Relaxed structures from a DFT study of these cases:
- the reaction O-H* + MoCl5 → O-MoCl4* + HCl at a full inhibitor layer of ethanol (bound by EtOH + OH* → C2H5O* + H2O; 3.4 per nm²), less one molecule per cell, on amorphous SiO2 with 4.1 OH per nm²
- MoCl5 adsorbed on a full inhibitor layer of ethanol (bound by EtOH + OH* → C2H5O* + H2O; 3.4 per nm²), less one molecule per cell, on amorphous SiO2 with 4.1 OH per nm²
- the reaction [C2H5O]* + MoCl5 → Cl* + [C2H5O]MoCl4 at a full inhibitor layer of ethanol (bound by EtOH + OH* → C2H5O* + H2O; 3.4 per nm²), less one molecule per cell, on amorphous SiO2 with 4.1 OH per nm²
- the reaction O-H* + MoCl5 → O-MoCl4* + HCl at a full inhibitor layer of ethanol (bound by EtOH + OH* → C2H5O* + H2O; 3.4 per nm²) on amorphous SiO2 with 4.1 OH per nm²
- the reaction [C2H5O]* + MoCl5 → Cl* + [C2H5O]MoCl4 at a full inhibitor layer of ethanol (bound by EtOH + OH* → C2H5O* + H2O; 3.4 per nm²) on amorphous SiO2 with 4.1 OH per nm²
- MoCl5 adsorbed on a full inhibitor layer of ethanol (bound by EtOH + OH* → C2H5O* + H2O; 3.4 per nm²) on amorphous SiO2 with 4.1 OH per nm²

They can include metastable forms and reference structures, such as a clean host or a free molecule. Learned potentials proposed many of the starting structures, and made any amorphous part.

A slab (C8Cl5H28MoO60Si29, net moment 1 μB), relaxed in r2SCAN+rVV10 with the first 34 atoms held:
131
Lattice="12.0481 0 0 -0.1842 12.0409 0 0 0 27.5" pbc="T T F"
H 6.495 8.504 6
H 1.397 2.37 6.221
H 5.891 4.253 6.189
H 11.44 11.547 6.235
O 0.269 11.591 6.618
O 0.771 2.226 6.933
O 8.161 3.645 7.092
H 10.633 4.226 7.212
Si 6.606 3.958 7.436
Si 6.571 8.685 7.449
Si 0.771 0.764 7.654
O 7.192 10.182 7.743
H 2.94 4.14 7.884
Si 9.444 3.98 8.027
O 5.941 2.668 8.148
O 7.549 7.546 8.092
O 5.076 8.57 8.086
O 2.237 0.405 8.21
O 6.488 5.182 8.481
O 9.145 0.083 8.704
O 11.695 0.874 8.784
O 9.067 5.368 8.81
O 3.884 10.753 8.875
O 9.703 2.679 8.951
Si 7.654 6.183 8.968
Si 7.948 10.878 9
Si 3.326 0.06 9.347
Si 10.2 1.178 9.301
Si 4.285 9.267 9.312
O 8.806 9.659 9.647
O 2.968 8.441 9.835
O 6.863 11.426 10.101
O 5.329 9.28 10.562
O 2.308 11.819 10.685
Si 3.009 4.295 9.33
O 3.007 5.89 9.475
O 4.469 1.164 9.659
Si 5.358 2.515 9.661
O 4.378 3.746 9.989
O 1.798 3.586 10.144
O 7.298 6.46 10.513
Si 2.851 7.027 10.579
O 6.527 2.622 10.788
O 10.339 1.094 10.902
Si 9.19 9.471 11.218
O 1.404 6.813 11.283
O 11.72 3.285 11.538
O 10.673 10.003 11.498
O 4.129 7.042 11.592
O 9.033 3.173 11.742
Si 1.286 3.314 11.66
O 9.014 7.953 11.729
Si 7.103 11.483 11.716
Si 10.446 2.366 11.914
Si 4.981 8.402 11.926
Si 7.601 2.444 11.984
Si 7.677 7.065 11.953
Si 1.986 0.288 12.128
O 7.931 0.868 12.074
O 8.164 10.349 12.093
O 1.944 1.923 12.216
O 0.304 11.81 12.339
O 6.414 7.936 12.521
O 1.691 4.584 12.624
Si 1.161 6.127 12.734
O 5.865 11.302 12.749
Si 11.398 10.609 12.806
O 4.013 9.252 12.903
O 7.998 5.889 12.999
O 11.697 6.146 13.327
O 2.717 11.602 13.254
O 10.741 1.827 13.392
O 0.223 9.361 13.364
O 7.079 2.827 13.477
O 1.924 7.176 13.736
O 10.356 11.258 13.879
H 5.155 5.711 13.979
Si 3.353 10.286 13.968
Si 1.129 8.472 14.365
Si 5.925 11.334 14.397
Si 10.308 0.726 14.49
O 9.331 4.132 14.519
Si 8.6 5.576 14.463
Si 7.386 1.928 14.815
O 6.227 0.814 14.916
O 8.773 1.103 14.855
Si 11.276 6.487 14.886
O 9.676 6.736 14.871
O 2.273 9.482 14.893
O 7.116 10.382 14.916
C 5.039 5.976 15.032
O 4.506 10.796 14.958
H 10.091 4.076 15.121
H 4.257 6.736 15.107
H 6.665 7.4 15.071
H 2.178 4.825 15.329
O 0.072 7.791 15.408
O 7.364 5.49 15.522
H 1.329 3.293 15.607
H 4.715 5.093 15.585
C 6.329 6.505 15.606
H 1.851 0.478 15.729
O 11.247 0.917 15.781
O 11.544 5.209 15.839
H 7.177 3.909 15.917
H 8.883 8.769 16.05
H 11.726 11.005 16.029
O 7.184 2.927 16.114
C 1.697 4.202 16.085
C 7.23 10.117 16.332
H 9.349 10.438 16.41
C 11.786 11.978 16.532
H 6.49 9.355 16.598
C 8.629 9.652 16.638
C 1.36 0.367 16.699
H 6.229 6.748 16.664
H 2.455 3.925 16.823
C 0.567 4.938 16.764
H 6.996 11.026 16.9
H 1.419 1.32 17.225
H 0.905 5.884 17.198
H 1.725 11.66 17.275
H 11.292 11.878 17.504
H 0.124 4.334 17.559
H 8.714 9.407 17.699
Cl 5.461 1.33 17.973
Cl 8.677 0.877 18.149
Cl 9.039 4.104 18.083
Mo 7.245 2.694 18.356
Cl 5.811 4.532 18.425
Cl 7.301 2.568 20.598

A slab (C8H28O60Si29), relaxed in r2SCAN+rVV10 with the first 34 atoms held:
125
Lattice="12.0481 0 0 -0.1842 12.0409 0 0 0 25" pbc="T T F"
H 6.495 8.504 6
H 1.397 2.37 6.221
H 5.891 4.253 6.189
H 11.44 11.547 6.235
O 0.269 11.591 6.618
O 0.771 2.226 6.933
O 8.161 3.645 7.092
H 10.633 4.226 7.212
Si 6.606 3.958 7.436
Si 6.571 8.685 7.449
Si 0.771 0.764 7.654
O 7.192 10.182 7.744
H 2.94 4.14 7.884
Si 9.444 3.98 8.027
O 5.941 2.668 8.148
O 7.549 7.546 8.092
O 5.076 8.57 8.086
O 2.237 0.405 8.21
O 6.488 5.182 8.481
O 9.145 0.083 8.704
O 11.695 0.874 8.784
O 9.067 5.368 8.81
O 3.884 10.753 8.875
O 9.703 2.679 8.951
Si 7.654 6.183 8.968
Si 7.948 10.878 9.001
Si 3.326 0.06 9.347
Si 10.2 1.178 9.301
Si 4.285 9.267 9.312
O 8.806 9.659 9.647
O 2.968 8.441 9.835
O 6.863 11.426 10.101
O 5.329 9.28 10.562
O 2.308 11.819 10.685
Si 3.014 4.294 9.33
O 3.014 5.89 9.461
O 4.467 1.164 9.659
Si 5.362 2.513 9.661
O 4.381 3.744 9.99
O 1.804 3.597 10.158
O 7.303 6.461 10.514
Si 2.855 7.021 10.57
O 6.543 2.621 10.77
O 10.345 1.092 10.902
Si 9.182 9.482 11.222
O 1.409 6.794 11.277
O 10.661 10.021 11.514
O 11.729 3.274 11.555
O 4.135 7.029 11.581
Si 1.295 3.31 11.67
O 9.011 7.963 11.736
Si 7.091 11.494 11.718
O 9.041 3.171 11.751
Si 10.448 2.358 11.922
Si 4.979 8.394 11.914
Si 7.6 2.451 11.987
Si 7.678 7.068 11.952
Si 2 0.283 12.135
O 7.932 0.873 12.072
O 8.145 10.347 12.098
O 1.957 1.92 12.223
O 0.318 11.808 12.363
O 6.412 7.942 12.514
O 1.693 4.578 12.647
Si 1.168 6.126 12.736
O 5.843 11.32 12.738
Si 11.383 10.627 12.825
O 4.001 9.237 12.883
O 7.996 5.904 13.01
O 11.703 6.143 13.334
O 2.744 11.604 13.26
O 10.737 1.82 13.405
O 0.196 9.373 13.393
O 7.053 2.865 13.451
O 1.928 7.187 13.727
O 10.334 11.281 13.887
Si 3.378 10.277 13.959
Si 1.131 8.48 14.365
Si 5.936 11.39 14.397
Si 10.223 0.744 14.504
Si 8.543 5.64 14.506
H 5.767 6.651 14.517
H 8.092 8.84 14.544
O 9.244 4.178 14.609
H 5.622 4.894 14.656
O 8.709 1.164 14.844
Si 7.315 2.005 14.838
O 6.152 0.878 14.867
Si 11.268 6.492 14.885
O 9.676 6.752 14.91
O 2.282 9.489 14.882
O 4.561 10.731 14.943
O 7.218 10.633 14.985
H 10.05 4.136 15.147
H 0.792 0.049 15.158
C 5.904 5.804 15.192
H 6.47 8.717 15.252
C 7.422 9.257 15.301
H 1.134 4.076 15.36
O 0.088 7.778 15.409
O 7.303 5.719 15.552
O 11.521 5.209 15.849
O 11.071 0.897 15.872
C 0.284 0.262 16.107
O 7.071 2.909 16.143
H 7.372 3.827 16.136
C 0.762 4.671 16.202
H 4.032 6.064 16.18
H 1.458 5.499 16.373
C 5.088 5.971 16.447
H 11.375 10.306 16.366
H 0.905 0.982 16.645
C 8.031 9.146 16.677
H 8.981 9.683 16.713
H 8.213 8.098 16.921
C -0.078 11.038 16.915
H 5.387 6.87 16.989
H 5.206 5.108 17.103
H 0.893 10.594 17.14
H 11.942 3.02 17.259
C 0.607 3.826 17.44
H 7.364 9.574 17.427
H 1.568 3.389 17.716
H 11.46 11.26 17.853
H 0.248 4.43 18.274

A slab (C8H28O60Si29), relaxed in r2SCAN+rVV10 with the first 34 atoms held:
125
Lattice="12.0481 0 0 -0.1842 12.0409 0 0 0 25" pbc="T T F"
H 6.495 8.504 6
H 1.397 2.37 6.221
H 5.891 4.253 6.189
H 11.44 11.547 6.235
O 0.269 11.591 6.618
O 0.771 2.226 6.933
O 8.161 3.645 7.092
H 10.633 4.226 7.212
Si 6.606 3.958 7.436
Si 6.571 8.685 7.449
Si 0.771 0.764 7.654
O 7.192 10.182 7.744
H 2.94 4.14 7.884
Si 9.444 3.98 8.027
O 5.941 2.668 8.148
O 7.549 7.546 8.092
O 5.076 8.57 8.086
O 2.237 0.405 8.21
O 6.488 5.182 8.481
O 9.145 0.083 8.704
O 11.695 0.874 8.784
O 9.067 5.368 8.81
O 3.884 10.753 8.875
O 9.703 2.679 8.951
Si 7.654 6.183 8.968
Si 7.948 10.878 9.001
Si 3.326 0.06 9.347
Si 10.2 1.178 9.301
Si 4.285 9.267 9.312
O 8.806 9.659 9.647
O 2.968 8.441 9.835
O 6.863 11.426 10.101
O 5.329 9.28 10.562
O 2.308 11.819 10.685
Si 3.011 4.29 9.329
O 3.01 5.886 9.47
O 4.467 1.163 9.659
Si 5.36 2.513 9.66
O 4.377 3.742 9.991
O 1.797 3.581 10.142
O 7.303 6.457 10.516
Si 2.852 7.023 10.571
O 6.537 2.619 10.772
O 10.345 1.098 10.903
Si 9.186 9.474 11.22
O 1.401 6.805 11.27
O 10.666 10.011 11.516
O 11.724 3.283 11.556
O 4.127 7.037 11.587
Si 1.291 3.311 11.659
O 9.011 7.956 11.73
Si 7.102 11.488 11.717
O 9.032 3.173 11.755
Si 10.443 2.366 11.921
Si 4.978 8.399 11.919
Si 7.594 2.445 11.988
Si 7.674 7.07 11.956
Si 1.99 0.285 12.129
O 7.936 0.869 12.065
O 8.16 10.349 12.094
O 1.946 1.92 12.221
O 0.31 11.806 12.351
O 6.41 7.944 12.517
O 1.709 4.584 12.616
Si 1.172 6.125 12.725
O 5.864 11.305 12.749
Si 11.384 10.623 12.825
O 4.004 9.249 12.888
O 7.976 5.912 13.026
O 11.717 6.123 13.339
O 2.725 11.605 13.258
O 10.731 1.827 13.406
O 0.19 9.37 13.404
O 7.037 2.836 13.455
O 1.93 7.191 13.712
H 5.319 5.564 13.843
O 10.351 11.288 13.896
Si 3.364 10.283 13.961
Si 1.132 8.474 14.365
Si 5.923 11.367 14.397
Si 10.223 0.749 14.5
Si 8.574 5.63 14.498
O 9.27 4.169 14.568
O 8.694 1.12 14.836
Si 7.309 1.988 14.843
O 6.162 0.843 14.915
C 5.068 5.825 14.872
H 4.199 6.487 14.851
Si 11.285 6.48 14.888
O 9.698 6.763 14.859
O 2.28 9.483 14.885
O 7.146 10.454 14.921
H 6.488 7.444 15.046
O 4.523 10.769 14.953
H 0.834 0.317 15.123
H 10.049 4.099 15.139
H 2.173 4.944 15.295
H 1.336 3.387 15.378
H 4.799 4.909 15.401
O 0.107 7.762 15.421
O 7.379 5.641 15.598
C 6.226 6.512 15.555
O 11.036 0.923 15.888
O 11.508 5.202 15.862
H 9.477 9.766 15.882
C 1.694 4.232 15.968
C 0.33 0.469 16.086
O 7.113 2.904 16.143
H 7.224 3.865 16.058
H 8.372 8.451 16.277
C 7.482 10.416 16.32
H 11.691 10.436 16.394
C 8.643 9.477 16.522
H 0.864 1.272 16.601
H 5.99 6.752 16.594
H 2.454 3.872 16.665
C 0.556 4.872 16.729
H 7.741 11.427 16.651
H 6.606 10.086 16.891
C 0.169 11.243 16.908
H 1.198 10.925 17.083
H 0.884 5.779 17.245
H 0.147 4.185 17.471
H 8.973 9.509 17.563
H 11.729 11.407 17.87

A slab (C8H28O60Si29), relaxed in r2SCAN+rVV10 with the first 34 atoms held:
125
Lattice="12.0481 0 0 -0.1842 12.0409 0 0 0 25" pbc="T T F"
H 6.495 8.504 6
H 1.397 2.37 6.221
H 5.891 4.253 6.189
H 11.44 11.547 6.235
O 0.269 11.591 6.618
O 0.771 2.226 6.933
O 8.161 3.645 7.092
H 10.633 4.226 7.212
Si 6.606 3.958 7.436
Si 6.571 8.685 7.449
Si 0.771 0.764 7.654
O 7.192 10.182 7.744
H 2.94 4.14 7.884
Si 9.444 3.98 8.027
O 5.941 2.668 8.148
O 7.549 7.546 8.092
O 5.076 8.57 8.086
O 2.237 0.405 8.21
O 6.488 5.182 8.481
O 9.145 0.083 8.704
O 11.695 0.874 8.784
O 9.067 5.368 8.81
O 3.884 10.753 8.875
O 9.703 2.679 8.951
Si 7.654 6.183 8.968
Si 7.948 10.878 9.001
Si 3.326 0.06 9.347
Si 10.2 1.178 9.301
Si 4.285 9.267 9.312
O 8.806 9.659 9.647
O 2.968 8.441 9.835
O 6.863 11.426 10.101
O 5.329 9.28 10.562
O 2.308 11.819 10.685
Si 3.009 4.291 9.33
O 3.005 5.886 9.476
O 4.468 1.163 9.66
Si 5.36 2.514 9.661
O 4.376 3.742 9.99
O 1.796 3.585 10.146
O 7.301 6.459 10.516
Si 2.852 7.026 10.576
O 6.534 2.621 10.778
O 10.346 1.097 10.903
Si 9.191 9.471 11.217
O 1.403 6.814 11.28
O 10.677 10 11.492
O 11.724 3.282 11.562
O 4.128 7.039 11.59
Si 1.29 3.314 11.663
O 9.011 7.955 11.732
Si 7.108 11.486 11.716
O 9.034 3.172 11.752
Si 10.443 2.363 11.922
Si 4.977 8.402 11.921
Si 7.596 2.445 11.989
Si 7.671 7.071 11.956
Si 1.993 0.289 12.129
O 7.938 0.869 12.064
O 8.171 10.352 12.092
O 1.95 1.925 12.223
O 0.31 11.815 12.345
O 6.409 7.947 12.52
O 1.701 4.588 12.622
Si 1.169 6.13 12.733
Si 11.395 10.616 12.799
O 5.874 11.299 12.752
O 4 9.253 12.888
O 7.97 5.91 13.025
O 11.709 6.142 13.338
O 2.727 11.611 13.259
O 10.73 1.817 13.404
O 0.222 9.372 13.365
O 7.055 2.831 13.464
O 1.931 7.182 13.734
O 10.343 11.264 13.862
H 5.218 5.63 13.982
Si 3.365 10.29 13.962
Si 1.138 8.483 14.356
Si 5.931 11.363 14.399
Si 10.232 0.719 14.483
O 9.302 4.177 14.544
Si 8.58 5.625 14.491
O 8.711 1.099 14.846
Si 7.331 1.977 14.847
O 6.176 0.84 14.918
Si 11.275 6.511 14.884
O 9.685 6.777 14.856
O 2.28 9.492 14.889
O 7.154 10.452 14.931
C 5.052 5.918 15.021
H 4.22 6.625 15.048
O 4.528 10.772 14.953
H 10.062 4.108 15.14
H 6.569 7.456 15.066
H 2.084 4.529 15.193
H 1.025 0.756 15.298
O 0.088 7.803 15.407
H 1.04 3.16 15.603
H 4.773 5.025 15.584
O 7.39 5.613 15.597
C 6.29 6.55 15.613
H 0.127 11.264 15.825
O 11.076 0.85 15.859
O 11.519 5.248 15.871
C 0.337 0.302 16.024
C 1.567 4.025 16.01
H 9.55 10.072 16.047
O 7.166 2.894 16.15
H 7.235 3.859 16.055
H 8.61 8.586 16.174
C 7.442 10.39 16.339
C 8.709 9.601 16.557
H 2.319 3.67 16.718
C 0.594 4.945 16.713
H 6.137 6.824 16.659
H 7.55 11.406 16.732
H 6.596 9.917 16.852
H 1.075 5.879 17.018
C 0.808 0.559 17.434
H 1.811 0.152 17.574
H 0.835 1.63 17.64
H 0.181 4.469 17.603
H 8.932 9.55 17.625
H 0.134 0.089 18.151

A slab (C8Cl5H28MoO60Si29, net moment 1 μB), relaxed in r2SCAN+rVV10 with the first 34 atoms held:
131
Lattice="12.0481 0 0 -0.1842 12.0409 0 0 0 27.5" pbc="T T F"
H 6.495 8.504 6
H 1.397 2.37 6.221
H 5.891 4.253 6.189
H 11.44 11.547 6.235
O 0.269 11.591 6.618
O 0.771 2.226 6.933
O 8.161 3.645 7.092
H 10.633 4.226 7.212
Si 6.606 3.958 7.436
Si 6.571 8.685 7.449
Si 0.771 0.764 7.654
O 7.192 10.182 7.743
H 2.94 4.14 7.884
Si 9.444 3.98 8.027
O 5.941 2.668 8.148
O 7.549 7.546 8.092
O 5.076 8.57 8.086
O 2.237 0.405 8.21
O 6.488 5.182 8.481
O 9.145 0.083 8.704
O 11.695 0.874 8.784
O 9.067 5.368 8.81
O 3.884 10.753 8.875
O 9.703 2.679 8.951
Si 7.654 6.183 8.968
Si 7.948 10.878 9
Si 3.326 0.06 9.347
Si 10.2 1.178 9.301
Si 4.285 9.267 9.312
O 8.806 9.659 9.647
O 2.968 8.441 9.835
O 6.863 11.426 10.101
O 5.329 9.28 10.562
O 2.308 11.819 10.685
Si 3.008 4.292 9.331
O 2.991 5.886 9.478
O 4.469 1.166 9.661
Si 5.362 2.517 9.665
O 4.38 3.749 9.988
O 1.801 3.575 10.147
O 7.299 6.445 10.518
Si 2.844 7.026 10.58
O 6.53 2.632 10.797
O 10.337 1.093 10.904
Si 9.204 9.467 11.211
O 1.399 6.811 11.291
O 10.696 9.981 11.481
O 11.724 3.272 11.551
O 4.13 7.035 11.583
Si 1.292 3.306 11.664
O 9.01 7.951 11.713
Si 7.113 11.472 11.716
O 9.037 3.171 11.79
Si 10.449 2.354 11.925
Si 7.664 7.08 11.949
Si 4.97 8.403 11.916
Si 7.598 2.439 12.001
Si 2.002 0.282 12.136
O 7.929 0.863 12.065
O 8.195 10.359 12.088
O 1.948 1.917 12.226
O 0.325 11.79 12.349
O 6.41 7.968 12.504
O 1.694 4.581 12.623
Si 1.163 6.123 12.745
Si 11.414 10.584 12.795
O 5.885 11.267 12.755
O 3.98 9.249 12.874
O 7.958 5.946 13.054
O 2.743 11.613 13.265
O 10.734 1.819 13.411
O 11.705 6.131 13.358
O 0.226 9.331 13.361
O 7.08 2.791 13.502
H 5.418 5.548 13.644
O 1.942 7.164 13.739
O 10.364 11.241 13.851
Si 3.359 10.277 13.964
Si 1.148 8.46 14.368
Si 5.945 11.275 14.405
Si 10.283 0.69 14.482
Si 8.342 6.058 14.628
C 5.092 5.623 14.682
H 4.01 5.771 14.679
O 8.751 1.062 14.835
Si 7.348 1.86 14.822
O 9.672 6.984 14.795
O 6.19 0.762 14.927
Si 11.221 6.552 14.877
H 5.532 7.73 14.899
O 2.274 9.487 14.89
O 7.167 10.363 14.905
O 4.534 10.718 14.957
O 8.787 4.561 15.143
H 1.768 4.394 15.212
H 5.307 4.68 15.188
C 5.743 6.782 15.401
O 0.111 7.777 15.424
H 1.107 0.571 15.484
O 7.166 6.661 15.522
H 0.666 3.058 15.593
H 9.644 4.553 15.618
O 11.129 0.834 15.845
H 7.777 3.665 15.934
O 11.281 5.285 15.886
H 9.239 9.13 15.936
H 0.023 11.138 15.895
C 1.23 3.891 16.017
C 0.316 0.163 16.127
O 7.218 2.851 16.134
C 7.337 10.047 16.309
H 5.368 6.852 16.424
H 6.785 9.126 16.509
H 9.344 10.807 16.517
C 8.802 9.865 16.611
H 1.972 3.492 16.712
C 0.302 4.834 16.745
H 6.908 10.846 16.925
H 0.834 5.71 17.126
C 0.659 0.352 17.582
H 11.86 4.338 17.584
H 8.919 9.51 17.637
H 0.756 1.412 17.819
H 1.42 11.9 17.811
Cl 5.308 1.11 18.02
Cl 5.478 4.374 17.999
Cl 8.526 1.013 18.127
H 11.742 11.97 18.215
Mo 6.979 2.68 18.366
Cl 8.75 4.212 18.438
Cl 6.754 2.658 20.591

A slab (C8Cl4H27MoO60Si29, net moment 1 μB), relaxed in r2SCAN+rVV10 with the first 34 atoms held:
129
Lattice="12.0481 0 0 -0.1842 12.0409 0 0 0 27.5" pbc="T T F"
H 6.495 8.504 6
H 1.397 2.37 6.221
H 5.891 4.253 6.189
H 11.44 11.547 6.235
O 0.269 11.591 6.618
O 0.771 2.226 6.933
O 8.161 3.645 7.092
H 10.633 4.226 7.212
Si 6.606 3.958 7.436
Si 6.571 8.685 7.449
Si 0.771 0.764 7.654
O 7.192 10.182 7.743
H 2.94 4.14 7.884
Si 9.444 3.98 8.027
O 5.941 2.668 8.148
O 7.549 7.546 8.092
O 5.076 8.57 8.086
O 2.237 0.405 8.21
O 6.488 5.182 8.481
O 9.145 0.083 8.704
O 11.695 0.874 8.784
O 9.067 5.368 8.81
O 3.884 10.753 8.875
O 9.703 2.679 8.951
Si 7.654 6.183 8.968
Si 7.948 10.878 9
Si 3.326 0.06 9.347
Si 10.2 1.178 9.301
Si 4.285 9.267 9.312
O 8.806 9.659 9.647
O 2.968 8.441 9.835
O 6.863 11.426 10.101
O 5.329 9.28 10.562
O 2.308 11.819 10.685
Si 3.011 4.297 9.33
O 3.033 5.893 9.459
O 4.47 1.161 9.658
Si 5.356 2.513 9.658
O 4.374 3.739 9.991
O 1.795 3.612 10.157
O 7.319 6.445 10.525
Si 2.861 7.022 10.568
O 6.533 2.622 10.774
O 10.331 1.085 10.903
Si 9.194 9.468 11.215
O 1.41 6.802 11.253
O 11.717 3.263 11.544
O 10.681 10.002 11.468
O 4.136 7.04 11.584
O 9.034 3.163 11.75
Si 1.281 3.32 11.668
O 9.02 7.953 11.738
Si 7.104 11.477 11.717
Si 10.444 2.348 11.924
Si 4.983 8.401 11.922
Si 7.597 2.442 11.976
Si 7.686 7.064 11.966
Si 1.99 0.295 12.127
O 7.924 0.866 12.077
O 8.172 10.349 12.09
O 1.958 1.932 12.217
O 0.299 11.836 12.325
O 6.422 7.947 12.51
O 1.649 4.594 12.641
Si 1.128 6.144 12.708
Si 11.404 10.618 12.772
O 5.87 11.292 12.753
O 4.011 9.247 12.898
O 7.984 5.91 13.05
O 11.644 6.231 13.243
O 0.251 9.389 13.324
O 2.714 11.6 13.254
O 10.734 1.803 13.405
O 7.056 2.835 13.459
H 5.474 5.557 13.536
O 1.9 7.174 13.722
O 10.339 11.245 13.833
Si 3.352 10.281 13.964
Si 1.118 8.483 14.344
H 4.28 6.49 14.446
Si 5.918 11.352 14.4
Si 10.261 0.691 14.48
O 9.3 4.094 14.488
Si 8.581 5.541 14.504
C 5.117 5.793 14.537
O 8.733 1.091 14.84
Si 7.359 1.936 14.79
Si 11.285 6.487 14.839
O 6.176 0.846 14.901
O 9.679 6.662 14.941
H 6.58 7.343 14.94
O 2.271 9.477 14.886
O 7.144 10.454 14.934
H 4.746 4.881 15.002
O 4.511 10.782 14.953
H 1.718 3.501 15.132
H 10.001 3.986 15.151
C 6.191 6.424 15.386
O 0.031 7.824 15.364
H 1.079 0.553 15.639
O 7.322 5.499 15.582
O 11.729 5.183 15.666
H -0.027 11.086 15.8
O 11.081 0.786 15.862
O 7.225 2.869 16.127
H 8.596 8.565 16.146
H 9.543 10.053 16.055
C 0.241 0.076 16.163
C 1.358 3.548 16.162
H 0.559 2.816 16.289
H 1.591 5.696 16.306
C 7.433 10.367 16.346
H 5.829 6.658 16.385
C 0.835 4.926 16.485
C 8.697 9.573 16.55
H 2.184 3.293 16.828
H 6.585 9.888 16.849
H 7.542 11.379 16.752
Mo 7.252 4.07 17.505
H 0.516 4.993 17.527
Cl 9.593 3.98 17.607
Cl 4.924 4.248 17.567
H 8.914 9.492 17.616
C 0.462 0.088 17.655
H 1.194 11.59 17.9
H 0.55 1.11 18.024
H 11.488 11.653 18.165
Cl 7.389 6.128 18.506
Cl 7.161 2.718 19.299

A slab (C8H28O60Si29), relaxed in r2SCAN+rVV10 with the first 34 atoms held:
125
Lattice="12.0481 0 0 -0.1842 12.0409 0 0 0 25" pbc="T T F"
H 6.495 8.504 6
H 1.397 2.37 6.221
H 5.891 4.253 6.189
H 11.44 11.547 6.235
O 0.269 11.591 6.618
O 0.771 2.226 6.933
O 8.161 3.645 7.092
H 10.633 4.226 7.212
Si 6.606 3.958 7.436
Si 6.571 8.685 7.449
Si 0.771 0.764 7.654
O 7.192 10.182 7.744
H 2.94 4.14 7.884
Si 9.444 3.98 8.027
O 5.941 2.668 8.148
O 7.549 7.546 8.092
O 5.076 8.57 8.086
O 2.237 0.405 8.21
O 6.488 5.182 8.481
O 9.145 0.083 8.704
O 11.695 0.874 8.784
O 9.067 5.368 8.81
O 3.884 10.753 8.875
O 9.703 2.679 8.951
Si 7.654 6.183 8.968
Si 7.948 10.878 9.001
Si 3.326 0.06 9.347
Si 10.2 1.178 9.301
Si 4.285 9.267 9.312
O 8.806 9.659 9.647
O 2.968 8.441 9.835
O 6.863 11.426 10.101
O 5.329 9.28 10.562
O 2.308 11.819 10.685
Si 3.01 4.293 9.33
O 2.995 5.89 9.466
O 4.465 1.168 9.658
Si 5.36 2.517 9.661
O 4.382 3.752 9.987
O 1.805 3.584 10.151
O 7.307 6.456 10.515
Si 2.848 7.023 10.573
O 6.538 2.63 10.771
O 10.345 1.098 10.904
Si 9.192 9.482 11.219
O 1.402 6.808 11.283
O 11.727 3.289 11.539
O 10.673 10.015 11.509
O 4.132 7.027 11.578
O 9.037 3.176 11.744
Si 1.293 3.309 11.665
O 9.016 7.963 11.731
Si 7.097 11.49 11.719
Si 10.449 2.372 11.914
Si 7.683 7.068 11.949
Si 4.975 8.392 11.911
Si 7.596 2.455 11.986
Si 2.003 0.282 12.14
O 7.924 0.877 12.062
O 8.161 10.352 12.095
O 1.951 1.919 12.22
O 0.323 11.802 12.366
O 6.412 7.936 12.505
O 1.695 4.582 12.633
Si 1.166 6.127 12.738
Si 11.39 10.621 12.825
O 5.867 11.292 12.756
O 4 9.232 12.885
O 8.005 5.91 13.013
O 11.705 6.138 13.347
O 2.755 11.603 13.257
O 10.753 1.842 13.397
O 0.196 9.363 13.394
O 7.052 2.866 13.453
O 1.929 7.181 13.735
O 10.329 11.276 13.877
Si 3.381 10.276 13.961
H 5.667 5.167 14.348
Si 1.133 8.476 14.369
Si 5.95 11.378 14.414
Si 10.247 0.752 14.474
Si 8.554 5.627 14.504
O 9.264 4.171 14.587
H 7.116 8.639 14.584
O 8.717 1.141 14.799
Si 7.328 1.99 14.828
H 5.789 6.877 14.798
O 6.156 0.872 14.867
Si 11.273 6.482 14.901
O 9.678 6.741 14.932
O 2.282 9.488 14.883
O 4.57 10.716 14.946
O 7.242 10.657 15.031
H 10.071 4.135 15.125
C 5.912 5.854 15.164
H 1.441 4.716 15.33
H 8.643 9.211 15.254
C 7.556 9.299 15.335
O 0.088 7.778 15.417
O 7.299 5.663 15.539
O 11.18 0.934 15.784
O 11.522 5.188 15.851
O 7.13 2.884 16.147
H 7.352 3.825 16.102
H 3.991 5.769 16.079
H 0.538 3.495 16.226
C 0.739 4.566 16.158
H 11.594 11.055 16.278
C 5.034 5.608 16.365
H 5.143 4.585 16.727
C 7.082 8.932 16.724
H 5.995 9.014 16.795
H 9.161 11.236 16.843
C 11.198 11.954 16.767
H 7.373 7.905 16.953
H 5.278 6.3 17.173
H 0.105 0.29 17.442
H 1.528 6.172 17.364
C 1.297 5.108 17.452
H 7.524 9.597 17.468
C 9.924 11.634 17.517
H 2.215 4.577 17.713
H 9.704 0.491 17.988
H 0.577 4.975 18.261
H 10.122 10.888 18.29
